Relaxed structures from a DFT study of the intrinsic stacking fault on (111) in a random zinc-blende In0.75Ga0.25P alloy

They can include metastable forms and reference structures, such as a clean host or a free molecule. Learned potentials proposed many of the starting structures, and made any amorphous part.

The alloy (18 Ga, 54 In and 72 P atoms), relaxed in r2SCAN:
144
Lattice="12.284 -7.0922 0 0 14.1843 0 0 -2.3641 20.0815" pbc="T T T"
In 10.174 -5.897 0.399
In 8.174 -2.41 0.397
In 2.098 1.19 0.392
In 10.277 1.2 0.449
In 8.143 4.73 0.432
In 0.057 4.75 0.361
In 4.039 4.791 0.411
Ga 2.137 8.268 0.428
Ga 6.048 8.284 0.377
Ga 4.108 11.746 0.416
In 0.064 11.773 0.442
In 6.126 1.165 0.501
P 4.131 -2.369 2.782
P 2.053 8.138 2.841
P 6.125 8.234 2.759
P 10.248 -5.919 2.946
P 8.236 -2.344 2.934
P 2.2 1.272 2.94
P 0.101 4.796 2.92
P 10.106 1.265 2.986
P 8.155 4.609 2.974
P 3.941 4.683 2.981
P 0.035 11.784 2.97
P 6.143 1.342 3.069
In 2.107 -1.155 3.717
In 6.15 -1.141 3.749
Ga 2.028 5.914 3.732
In 6.074 5.874 3.716
In 4.092 9.436 3.708
In 8.147 -4.735 3.767
In 10.293 -1.134 3.801
In 0.057 2.386 3.754
Ga 4.109 2.425 3.762
Ga 8.178 2.394 3.811
In 10.222 5.853 3.788
In 0.002 9.381 3.814
P 4.088 2.388 6.134
P 1.926 6.019 6.136
P 8.313 2.423 6.204
P 12.256 -4.775 6.281
P 8.094 -4.666 6.329
P 6.182 -1.297 6.293
P 2.073 -1.227 6.253
P 10.372 -1.11 6.348
P 10.233 5.756 6.329
P 6.097 5.944 6.25
P 4.187 9.542 6.272
P 12.21 2.27 6.385
In 6.174 3.542 7.031
In 2.021 3.612 7.04
Ga 6.136 -3.541 7.1
In 10.238 -3.512 7.144
In 0.007 -0.075 7.133
In 4.128 0.005 7.06
In 8.22 0.026 7.09
Ga 10.269 3.502 7.111
Ga 0.028 7.09 7.141
In 4.025 7.137 7.086
In 8.186 7.081 7.114
In 2.032 10.591 7.165
P 6.13 -3.512 9.483
P 10.332 3.586 9.519
P 4.081 0.031 9.592
P 8.193 0.054 9.628
P 1.949 3.584 9.596
P 6.109 3.571 9.572
P 0.135 6.998 9.563
P 8.181 7.106 9.641
P 3.949 7.161 9.636
P 10.397 -3.479 9.687
P 0.034 -0.164 9.674
P 1.935 10.55 9.72
In 8.222 -2.359 10.42
In 10.341 1.177 10.381
Ga 12.273 4.671 10.423
Ga 1.998 8.254 10.422
In 6.085 8.306 10.42
In 10.291 -5.92 10.453
In 4.05 -2.357 10.452
In 2.028 1.198 10.499
In 6.11 1.221 10.532
Ga 0.079 4.743 10.453
In 4.034 4.743 10.474
In 8.202 4.7 10.462
P 12.236 4.745 12.825
P 2.066 8.276 12.81
P 10.247 1.157 12.928
P 0.185 4.629 12.882
P 10.235 -5.941 12.979
P 8.213 -2.367 12.966
P 4.086 -2.163 13.009
P 4.08 4.592 13.029
P 8 4.633 13.025
P 6.102 8.289 12.967
P 2.144 1.26 13.058
P 6 1.263 13.096
In 0.049 7.042 13.745
In 2.033 10.662 13.732
In 6.109 -3.502 13.82
In 10.319 -3.549 13.805
In 0.046 0.018 13.824
In 8.135 0.032 13.786
Ga 4.055 0.083 13.843
Ga 2.119 3.516 13.833
In 10.189 3.55 13.781
In 4.063 7.021 13.791
In 8.159 7.066 13.837
Ga 6.038 3.53 13.856
P 3.942 0.046 16.24
P 8.143 0.008 16.324
P 2.168 3.494 16.267
P 6.017 3.636 16.259
P 10.221 3.592 16.324
P 4.103 6.937 16.345
P 0.018 7.055 16.292
P 2.023 10.594 16.295
P 6.12 -3.57 16.352
P 10.291 -3.649 16.371
P 0.023 0.139 16.388
P 8.328 7.18 16.386
Ga 2.045 1.232 17.073
In 6.041 1.223 17.112
In 10.24 1.187 17.127
Ga 4.068 4.699 17.144
Ga 10.298 -5.894 17.151
In 8.211 -2.391 17.163
In 4.06 -2.346 17.162
In 0.087 4.678 17.172
In 8.129 4.766 17.163
In 2.082 8.214 17.217
In 6.144 8.219 17.207
In 0.012 11.883 17.173
P 10.26 -5.89 19.533
P 2.077 1.179 19.458
P 4.084 4.827 19.587
P 4.115 -2.539 19.713
P 8.203 -2.367 19.696
P 6.079 1.171 19.655
P 10.241 1.213 19.656
P 12.28 4.717 19.706
P 0.163 4.83 19.718
P 8.012 4.793 19.711
P 2.174 8.184 19.776
P 6.04 8.198 19.756

The alloy (18 Ga, 54 In and 72 P atoms), relaxed in r2SCAN:
144
Lattice="12.284 -7.0922 0 0 14.1843 0 2.0473 1.182 20.0803" pbc="T T T"
In 8.172 -2.4 0.404
In 2.097 1.186 0.395
In 8.143 4.738 0.425
In 0.059 4.752 0.362
In 4.04 4.783 0.415
Ga 2.133 8.264 0.427
Ga 6.049 8.285 0.367
In 10.173 8.287 0.402
Ga 4.108 11.746 0.413
In 0.068 11.781 0.44
In 6.134 1.168 0.511
In 10.277 1.194 0.452
P 6.122 8.23 2.747
P 2.048 8.132 2.839
P 4.126 11.815 2.782
P 8.234 -2.341 2.938
P 12.384 -2.302 2.921
P 2.2 1.264 2.947
P 10.249 8.262 2.948
P 10.102 1.256 2.988
P 8.154 4.606 2.967
P 3.939 4.675 2.984
P 12.32 4.693 2.969
P 6.142 1.339 3.077
Ga 2.026 5.909 3.732
In 6.072 5.871 3.705
In 4.089 9.434 3.695
In 8.144 9.446 3.75
In 2.105 13.024 3.737
In 12.343 -4.71 3.762
In 6.145 -1.145 3.757
In 10.296 -1.14 3.808
In 12.282 2.289 3.807
Ga 4.108 2.42 3.773
Ga 8.177 2.393 3.811
In 10.22 5.849 3.785
P 4.091 2.387 6.148
P 1.929 6.022 6.135
P 8.311 2.423 6.204
P 6.096 5.949 6.237
P 12.268 -4.771 6.293
P 6.184 -1.301 6.302
P 10.228 5.755 6.324
P 8.095 9.515 6.306
P 4.186 9.55 6.257
P 2.067 12.958 6.279
P 10.384 -1.117 6.355
P 12.203 2.277 6.376
In 6.177 3.553 7.033
In 10.232 -3.527 7.14
In 4.131 0.002 7.08
In 8.23 0.021 7.082
Ga 12.32 0.011 7.137
Ga 10.261 3.503 7.114
In 2.032 3.621 7.062
In 12.274 7.02 7.145
In 4.028 7.147 7.065
In 8.184 7.085 7.098
Ga 6.143 10.63 7.091
In 2.028 10.578 7.169
P 10.318 3.585 9.523
P 6.141 10.639 9.472
P 12.431 -0.075 9.556
P 4.088 0.022 9.616
P 8.212 0.044 9.619
P 1.96 3.608 9.622
P 6.118 3.597 9.575
P 8.17 7.112 9.621
P 3.96 7.174 9.611
P 10.377 -3.505 9.682
P 12.278 6.925 9.688
P 1.929 10.519 9.727
In 8.21 -2.367 10.417
Ga 12.324 -2.328 10.397
In 10.351 1.177 10.387
Ga 12.271 4.654 10.413
In 4.059 11.787 10.411
In 2.003 1.193 10.461
In 6.141 1.238 10.494
In 8.206 4.731 10.487
In 4.056 4.788 10.492
Ga 2.03 8.224 10.472
In 6.086 8.281 10.452
In 10.246 8.253 10.517
P 12.29 -2.377 12.79
P 12.264 4.692 12.805
P 10.287 1.187 12.938
P 2.212 8.156 12.89
P 8.146 -2.365 12.964
P 2.012 1.221 13.003
P 6.135 1.392 13.04
P 6.117 8.146 13.015
P 4.134 11.833 12.954
P 4.196 4.807 13.052
P 8.056 4.802 13.066
P 10.04 8.194 13.062
In 2.057 10.586 13.714
In 10.244 -3.538 13.797
In 4.107 0.041 13.826
In 8.178 0.043 13.785
In 12.359 -0.035 13.789
In 2.066 3.627 13.827
Ga 6.112 3.638 13.847
In 10.188 3.579 13.776
Ga 4.165 7.06 13.825
Ga 8.073 7.073 13.841
In 12.216 7.062 13.776
In 6.133 10.55 13.846
P 5.989 3.599 16.243
P 8.059 7.178 16.249
P 8.172 -0.024 16.326
P 10.192 3.555 16.314
P 4.215 7.045 16.261
P 12.261 7.115 16.322
P 2.048 10.601 16.272
P 10.396 -3.45 16.357
P 12.332 -0.115 16.355
P 4.082 -0.036 16.367
P 2.058 3.711 16.39
P 6.164 10.477 16.384
In 10.258 1.153 17.148
In 12.283 4.723 17.147
Ga 4.09 4.786 17.074
In 8.091 4.77 17.109
In 10.176 8.315 17.138
In 8.214 -2.412 17.202
Ga 12.341 -2.341 17.171
In 6.13 1.211 17.177
In 2.043 1.258 17.158
In 2.125 8.225 17.155
Ga 6.117 8.235 17.155
In 4.12 11.746 17.217
P 12.303 -2.339 19.546
P 4.124 4.723 19.459
P 6.13 8.366 19.592
P 6.173 1.012 19.724
P 2.038 1.178 19.696
P 10.252 1.183 19.684
P 8.13 4.717 19.653
P 12.291 4.757 19.67
P 10.06 8.346 19.691
P 2.208 8.375 19.705
P 4.219 11.725 19.777
P 8.093 11.748 19.752

The alloy (18 Ga, 54 In and 72 P atoms), relaxed in r2SCAN:
144
Lattice="12.284 -7.0922 0 0 14.1843 0 -2.0473 1.182 20.0758" pbc="T T T"
In 8.167 -2.41 0.397
In 2.097 1.188 0.397
In 10.28 1.194 0.447
In 0.061 4.75 0.361
In 8.136 4.729 0.436
In 4.042 4.792 0.418
Ga 2.138 8.263 0.427
Ga 6.044 8.284 0.377
In 10.174 8.278 0.402
In 0.067 11.783 0.439
Ga 4.11 11.752 0.42
In 6.124 1.173 0.51
P 4.133 -2.366 2.787
P 2.056 8.132 2.836
P 6.125 8.23 2.758
P 8.233 -2.346 2.933
P 2.203 1.266 2.948
P 0.106 4.788 2.917
P 10.251 8.257 2.95
P 10.103 1.26 2.985
P 8.153 4.607 2.978
P 3.945 4.68 2.988
P 0.035 11.787 2.968
P 6.141 1.342 3.078
In 2.107 -1.16 3.73
Ga 2.03 5.911 3.73
In 6.075 5.874 3.725
In 4.092 9.436 3.699
In 6.151 -1.14 3.762
In 10.297 -1.141 3.788
In 0.059 2.381 3.758
Ga 4.108 2.423 3.777
Ga 8.175 2.395 3.818
In 10.22 5.847 3.8
In 0.003 9.38 3.796
In 8.15 9.446 3.759
P 1.928 6.023 6.129
P 4.083 2.389 6.153
P 8.303 2.43 6.213
P 8.1 -4.659 6.318
P 6.183 -1.291 6.309
P 10.382 -1.116 6.331
P -0.023 2.316 6.287
P 10.221 5.754 6.344
P 6.096 5.951 6.26
P 4.188 9.549 6.26
P 2.066 12.952 6.269
P -0.075 9.363 6.362
Ga 6.141 -3.547 7.092
In 10.244 -3.512 7.144
In 4.12 0.001 7.08
In 8.242 0.026 7.074
Ga 10.272 3.489 7.109
In 2.017 3.623 7.055
In 6.162 3.553 7.058
Ga 0.03 7.097 7.12
In 4.021 7.148 7.077
In 8.179 7.099 7.125
In -0.004 14.108 7.141
In 2.028 10.575 7.162
P 6.137 -3.532 9.472
P 10.35 3.557 9.515
P 0.138 7.007 9.537
P 4.071 0.018 9.618
P 8.244 0.048 9.609
P 1.937 3.613 9.613
P 6.094 3.593 9.606
P 3.937 7.176 9.624
P 10.402 -3.475 9.688
P 8.168 7.137 9.655
P 1.93 10.513 9.718
P 0.017 14.017 9.682
In 8.218 -2.363 10.399
In 10.376 1.159 10.436
In 8.238 4.714 10.407
Ga 0.002 11.748 10.41
In 4.049 11.783 10.422
In 10.285 -5.905 10.485
In 2.005 1.217 10.48
In 6.153 1.2 10.461
Ga 0.058 4.79 10.455
In 4.007 4.789 10.511
Ga 1.985 8.22 10.46
In 6.053 8.302 10.464
P 0.017 11.818 12.803
P 8.174 -2.403 12.937
P 0.107 4.814 12.893
P 2.02 8.13 12.88
P 10.209 -5.877 13.02
P 10.43 1.067 13.006
P 6.184 1.188 12.996
P 2.038 1.385 13.026
P 8.2 4.692 12.951
P 5.94 8.199 13.024
P 4.07 11.82 12.969
P 3.956 4.808 13.079
In 2.017 10.538 13.744
In 10.303 -3.463 13.813
In 0.017 0.003 13.786
In 4.071 0.04 13.805
In 8.263 -0.033 13.833
In 10.295 3.503 13.779
Ga 1.991 3.646 13.801
In 6.083 3.585 13.808
Ga 0.107 7.036 13.794
Ga 3.966 7.088 13.802
In 8.114 7.09 13.799
In 6.12 10.616 13.863
P 1.879 3.6 16.208
P 0.141 7.028 16.237
P 3.958 7.189 16.218
P 4.07 -0.028 16.34
P 10.253 3.518 16.319
P 6.085 3.559 16.341
P 8.157 7.135 16.34
P 2.054 10.469 16.31
P -0.013 14.129 16.335
P 6.286 -3.456 16.403
P 10.266 -3.377 16.38
P 8.236 -0.107 16.392
In 10.245 -5.833 17.145
In 10.337 1.124 17.148
In 8.183 4.734 17.145
Ga 0.004 4.784 17.078
In 3.975 4.78 17.091
Ga 2.023 8.241 17.132
Ga 8.254 -2.345 17.17
In 2.02 1.212 17.157
In 6.153 1.155 17.166
In 6.064 8.309 17.159
In 0.048 11.746 17.229
In 4.085 11.761 17.193
P 8.212 -2.347 19.545
P 0.035 4.725 19.459
P 4.026 4.72 19.64
P 2.036 8.371 19.576
P 2.072 1.015 19.71
P 6.151 1.181 19.698
P 8.192 4.759 19.67
P 5.958 8.337 19.706
P 10.233 8.27 19.685
P -1.881 8.372 19.7
P 3.987 11.743 19.745
P 0.131 11.728 19.783

The alloy (18 Ga, 54 In and 72 P atoms), relaxed in r2SCAN:
144
Lattice="12.284 -7.0922 0 0 14.1843 0 2.0473 1.182 20.0799" pbc="T T T"
In 8.182 -2.404 0.388
In 2.094 1.192 0.395
In 8.143 4.744 0.445
In 0.058 4.75 0.37
In 4.019 4.783 0.412
Ga 2.122 8.264 0.431
Ga 6.054 8.289 0.384
In 10.201 8.302 0.392
Ga 4.107 11.74 0.42
In 0.068 11.781 0.427
In 6.125 1.169 0.507
In 10.265 1.197 0.454
P 2.043 8.135 2.842
P 6.125 8.234 2.763
P 4.129 11.81 2.786
P 8.24 -2.342 2.924
P 12.385 -2.303 2.926
P 2.2 1.267 2.946
P 10.262 8.269 2.941
P 10.097 1.263 2.99
P 8.156 4.611 2.985
P 3.935 4.678 2.984
P 12.319 4.696 2.956
P 6.142 1.339 3.076
In 6.151 -1.147 3.749
Ga 2.024 5.912 3.735
In 6.068 5.873 3.716
In 4.086 9.432 3.707
In 2.105 13.022 3.726
In 12.347 -4.708 3.773
In 10.293 -1.136 3.799
In 12.279 2.296 3.803
Ga 4.107 2.421 3.772
Ga 8.172 2.396 3.82
In 10.228 5.856 3.786
In 8.155 9.45 3.751
P 4.086 2.383 6.147
P 1.922 6.02 6.137
P 8.303 2.426 6.215
P 12.266 -4.773 6.303
P 6.181 -1.305 6.293
P 10.372 -1.11 6.344
P 10.238 5.759 6.327
P 6.094 5.95 6.251
P 4.184 9.541 6.27
P 8.105 9.522 6.309
P 2.063 12.945 6.265
P 12.197 2.278 6.371
In 6.165 3.552 7.045
In 10.241 -3.51 7.149
In 4.122 -0.008 7.062
In 8.219 0.022 7.083
Ga 12.309 0.011 7.126
Ga 10.261 3.506 7.113
In 2.029 3.62 7.064
In 4.02 7.138 7.083
In 8.192 7.09 7.094
Ga 6.145 10.629 7.088
In 12.29 7.017 7.154
In 2.023 10.571 7.172
P 12.41 -0.07 9.541
P 10.324 3.591 9.524
P 6.148 10.639 9.469
P 4.075 -0.003 9.595
P 8.196 0.043 9.62
P 1.963 3.61 9.625
P 6.105 3.591 9.59
P 8.206 7.128 9.617
P 3.946 7.161 9.631
P 10.402 -3.466 9.692
P 12.319 6.93 9.699
P 1.919 10.509 9.732
In 8.216 -2.366 10.421
Ga 12.357 -2.3 10.424
In 10.33 1.18 10.381
Ga 12.276 4.66 10.423
In 6.093 8.27 10.411
In 4.051 11.765 10.4
In 2.038 1.208 10.489
In 6.11 1.216 10.48
In 8.206 4.736 10.452
In 4.044 4.775 10.526
Ga 1.995 8.213 10.463
In 10.299 8.286 10.474
P 12.431 -2.271 12.827
P 12.261 4.713 12.809
P 10.194 1.194 12.923
P 2.042 8.093 12.866
P 4.099 11.747 12.936
P 8.177 -2.376 12.964
P 2.184 1.284 13.036
P 5.987 1.273 13.019
P 8.025 4.814 13.009
P 6.125 8.109 12.954
P 10.273 8.319 13.001
P 4.088 4.743 13.094
In 12.314 2.325 13.731
In 2.052 13.011 13.749
In 12.345 -4.631 13.8
In 6.108 -1.154 13.801
In 10.3 -1.205 13.776
In 8.124 2.4 13.792
Ga 4.097 2.46 13.845
Ga 2.075 5.871 13.779
Ga 6.057 5.909 13.845
In 10.204 5.906 13.771
In 4.081 9.347 13.779
In 8.129 9.408 13.827
P 4.124 2.522 16.239
P 2.031 5.797 16.219
P 10.357 -1.29 16.343
P 6.16 -1.173 16.332
P 12.346 2.342 16.279
P 8.207 2.37 16.325
P 10.222 5.925 16.314
P 5.994 5.995 16.272
P 4.19 9.37 16.334
P 2.087 13.021 16.306
P 12.252 -4.59 16.355
P 8.022 9.361 16.37
Ga 4.059 4.773 17.028
Ga 12.344 -2.353 17.117
In 10.276 1.144 17.137
In 2.069 1.265 17.115
In 12.297 4.729 17.142
In 8.099 4.776 17.131
In 8.199 -2.417 17.197
In 6.128 1.212 17.18
In 2.101 8.197 17.157
Ga 6.089 8.242 17.18
In 10.189 8.314 17.177
In 4.133 11.764 17.207
P 4.105 4.719 19.434
P 12.318 -2.329 19.512
P 6.126 8.375 19.616
P 6.162 1.004 19.73
P 2.054 1.175 19.666
P 10.244 1.184 19.68
P 8.124 4.727 19.678
P 12.282 4.761 19.672
P 2.191 8.37 19.712
P 10.078 8.357 19.729
P 4.222 11.723 19.774
P 8.094 11.748 19.755

The alloy (18 Ga, 54 In and 72 P atoms), relaxed in r2SCAN:
144
Lattice="12.284 -7.0922 0 0 14.1843 0 -2.0473 1.182 20.0796" pbc="T T T"
In 8.165 -2.4 0.383
In 2.111 1.181 0.397
In 10.254 1.214 0.436
In 8.131 4.736 0.436
In 0.056 4.759 0.381
In 4.051 4.787 0.422
Ga 2.128 8.265 0.441
Ga 6.05 8.283 0.377
In 10.186 8.288 0.404
Ga 4.112 11.741 0.422
In 0.059 11.776 0.424
In 6.121 1.181 0.505
P 4.129 -2.372 2.787
P 2.05 8.135 2.847
P 6.127 8.233 2.759
P 10.255 -5.919 2.95
P 8.232 -2.339 2.92
P 2.205 1.263 2.949
P 0.102 4.792 2.934
P 10.093 1.267 2.977
P 8.15 4.61 2.976
P 3.947 4.679 2.992
P 0.03 11.784 2.954
P 6.139 1.345 3.073
In 2.101 -1.165 3.724
In 6.148 -1.142 3.749
Ga 2.031 5.912 3.737
In 6.075 5.877 3.728
In 4.093 9.433 3.707
In 10.289 -1.132 3.791
In 0.064 2.381 3.767
Ga 4.108 2.422 3.779
Ga 8.171 2.398 3.817
In 10.222 5.851 3.786
In -0.006 9.383 3.798
In 8.152 9.454 3.753
P 1.932 6.022 6.138
P 4.089 2.385 6.153
P 8.303 2.429 6.211
P 8.108 -4.66 6.311
P 6.185 -1.303 6.292
P 10.373 -1.111 6.336
P -0.014 2.316 6.298
P 10.233 5.756 6.327
P 6.103 5.949 6.262
P 4.19 9.54 6.269
P 2.066 12.946 6.263
P -0.081 9.367 6.365
In 10.246 -3.511 7.146
In 4.126 -0.01 7.062
In 8.224 0.025 7.077
Ga 10.264 3.501 7.105
In 2.029 3.622 7.064
In 6.166 3.55 7.06
Ga 0.025 7.1 7.116
In 4.029 7.138 7.091
In 8.195 7.096 7.108
Ga 6.146 10.63 7.089
In 0.003 14.106 7.149
In 2.028 10.573 7.165
P 6.144 -3.544 9.469
P 10.327 3.582 9.513
P 0.121 7.019 9.529
P 4.076 -0.003 9.594
P 8.199 0.052 9.613
P 1.953 3.613 9.624
P 6.096 3.589 9.608
P 8.196 7.131 9.633
P 3.953 7.163 9.641
P 10.399 -3.469 9.692
P 1.925 10.514 9.724
P 0.023 14.016 9.693
In 8.214 -2.358 10.402
In 10.336 1.178 10.386
In 8.216 4.729 10.439
Ga 0.064 4.795 10.43
Ga 1.988 8.216 10.433
In 6.091 8.284 10.446
Ga -0.01 11.743 10.414
In 4.055 11.769 10.412
In 10.295 -5.9 10.485
In 2.028 1.204 10.464
In 6.113 1.207 10.49
In 4.029 4.776 10.541
P 0.134 4.83 12.838
P 2.025 8.1 12.823
P -0.022 11.788 12.8
P 8.176 -2.36 12.937
P 10.21 1.193 12.931
P 10.28 -5.868 13.016
P 2.176 1.273 13.002
P 5.998 1.254 13.032
P 8.053 4.804 12.99
P 6.125 8.136 12.998
P 4.108 11.751 12.952
P 4.065 4.745 13.113
In 2.04 -1.177 13.727
In 10.281 -1.202 13.795
Ga 4.086 2.433 13.814
In 8.138 2.394 13.792
In 0.077 2.463 13.797
Ga 2.043 5.916 13.785
Ga 6.078 5.891 13.79
In 10.227 5.898 13.784
In 4.029 9.345 13.782
In 0.044 9.412 13.756
In 8.155 9.447 13.838
In 6.124 -1.172 13.85
P 4.107 2.375 16.193
P 6.12 5.93 16.178
P 1.889 6.001 16.232
P 2.056 -1.178 16.277
P 8.246 2.336 16.326
P 10.301 5.926 16.331
P 0.114 9.381 16.316
P 3.92 9.352 16.335
P 8.15 -4.612 16.387
P 6.251 -1.287 16.398
P 10.239 -1.31 16.372
P 0.036 2.54 16.351
In 10.257 -5.834 17.15
In 6.148 1.163 17.133
In 8.183 4.749 17.104
Ga -0.004 4.783 17.108
In 4.008 4.775 17.054
Ga 8.236 -2.371 17.161
In 10.309 1.125 17.177
In 2.063 1.204 17.153
Ga 1.999 8.237 17.168
In 6.076 8.288 17.156
In 0.058 11.761 17.222
In 4.081 11.758 17.183
P 8.215 -2.337 19.548
P 0.03 4.728 19.493
P 4.034 4.721 19.618
P 8.175 4.777 19.642
P 2.031 8.372 19.608
P 2.085 0.998 19.71
P 6.135 1.191 19.675
P 5.972 8.343 19.711
P 10.242 8.269 19.695
P -1.901 8.385 19.729
P 3.99 11.739 19.744
P 0.13 11.724 19.784

The alloy (18 Ga, 54 In and 72 P atoms), relaxed in r2SCAN:
144
Lattice="12.284 -7.0922 0 0 14.1843 0 0 -2.3641 20.0787" pbc="T T T"
In 10.182 -5.893 0.41
In 8.168 -2.409 0.384
In 2.102 1.179 0.412
In 8.145 4.747 0.432
In 0.057 4.76 0.366
In 4.033 4.811 0.411
Ga 2.136 8.269 0.429
Ga 6.041 8.289 0.373
Ga 4.107 11.728 0.413
In 0.07 11.767 0.43
In 6.125 1.166 0.516
In 10.272 1.207 0.452
P 4.129 -2.383 2.781
P 2.052 8.135 2.839
P 6.12 8.231 2.756
P 8.231 -2.346 2.921
P 0.099 4.796 2.925
P 10.253 -5.922 2.954
P 2.202 1.263 2.959
P 10.1 1.263 2.988
P 8.158 4.61 2.976
P 3.939 4.687 2.983
P 0.039 11.779 2.958
P 6.142 1.337 3.082
In 2.108 -1.169 3.726
Ga 2.026 5.915 3.735
In 6.074 5.874 3.718
In 4.089 9.429 3.713
In 8.147 -4.735 3.753
In 6.147 -1.15 3.752
In 10.287 -1.137 3.797
In 0.059 2.386 3.765
Ga 4.109 2.426 3.771
Ga 8.175 2.396 3.817
In 10.229 5.848 3.787
In 0 9.38 3.805
P 4.089 2.392 6.145
P 1.926 6.027 6.137
P 8.308 2.428 6.212
P 12.262 -4.771 6.295
P 8.102 -4.658 6.312
P 6.182 -1.305 6.297
P 2.07 -1.239 6.264
P 10.368 -1.106 6.343
P 10.237 5.76 6.327
P 6.097 5.952 6.252
P 4.184 9.543 6.275
P 12.202 2.275 6.373
In 6.172 3.553 7.043
Ga 6.142 -3.556 7.098
In 10.24 -3.506 7.147
In 0.008 -0.076 7.143
In 4.127 -0.002 7.058
In 8.217 0.025 7.091
Ga 10.266 3.507 7.11
In 2.025 3.623 7.053
Ga 0.023 7.099 7.128
In 4.025 7.14 7.092
In 8.192 7.094 7.097
In 2.022 10.575 7.175
P 6.138 -3.553 9.48
P 10.33 3.59 9.519
P 0.121 7.012 9.544
P 4.079 0.001 9.59
P 8.189 0.043 9.632
P 1.955 3.607 9.61
P 6.114 3.585 9.588
P 8.2 7.127 9.62
P 3.952 7.16 9.642
P 10.396 -3.467 9.692
P 0.037 -0.17 9.687
P 1.915 10.509 9.735
In 4.043 -2.411 10.402
In 8.206 -2.373 10.421
In 10.329 1.184 10.377
In 8.218 4.734 10.447
Ga 12.275 4.661 10.434
Ga 0.071 4.779 10.437
In 6.097 8.269 10.448
In 10.303 -5.904 10.453
In 2.036 1.207 10.468
In 6.104 1.22 10.501
In 4.043 4.759 10.501
Ga 1.988 8.211 10.451
P 12.259 4.72 12.828
P 0.153 4.801 12.849
P 2.032 8.094 12.847
P 4.083 -2.419 12.936
P 10.197 1.214 12.917
P 10.29 -5.875 12.974
P 8.165 -2.384 12.962
P 2.178 1.285 13.008
P 5.971 1.285 13.046
P 8.047 4.815 13
P 6.136 8.108 13.002
P 4.087 4.718 13.062
In 10.292 -1.193 13.728
Ga 2.102 5.873 13.744
In 0.036 9.423 13.748
In 8.177 -4.784 13.845
In 6.101 -1.151 13.804
In 2.042 -1.149 13.767
In 0.065 2.426 13.827
In 8.122 2.408 13.797
Ga 6.054 5.863 13.811
In 10.208 5.921 13.806
In 4.06 9.358 13.751
Ga 4.056 2.455 13.872
P 2.139 5.846 16.166
P 5.988 5.822 16.214
P 6.15 -1.173 16.336
P 10.297 -1.211 16.279
P 2.065 -1.026 16.332
P 8.172 2.386 16.333
P 3.943 2.456 16.288
P 0.064 9.488 16.301
P 4.105 9.46 16.291
P 8.3 -4.833 16.395
P 12.282 -4.828 16.391
P 10.214 6.026 16.364
Ga 2.029 1.228 17.1
In 6.049 1.236 17.141
In 10.263 1.187 17.117
Ga 4.042 4.731 17.089
Ga 10.285 -5.917 17.151
In 4.081 -2.352 17.188
In 8.223 -2.392 17.154
In 0.084 4.702 17.159
In 8.122 4.782 17.157
In 2.095 8.2 17.177
In 6.133 8.199 17.163
In 0.016 11.892 17.169
P 10.264 -5.888 19.54
P 2.076 1.171 19.487
P 4.077 4.847 19.556
P 4.121 -2.555 19.736
P 8.201 -2.36 19.693
P 6.075 1.179 19.685
P 10.237 1.219 19.653
P 12.283 4.716 19.708
P 0.159 4.844 19.712
P 8.012 4.815 19.711
P 6.038 8.191 19.727
P 2.175 8.17 19.75
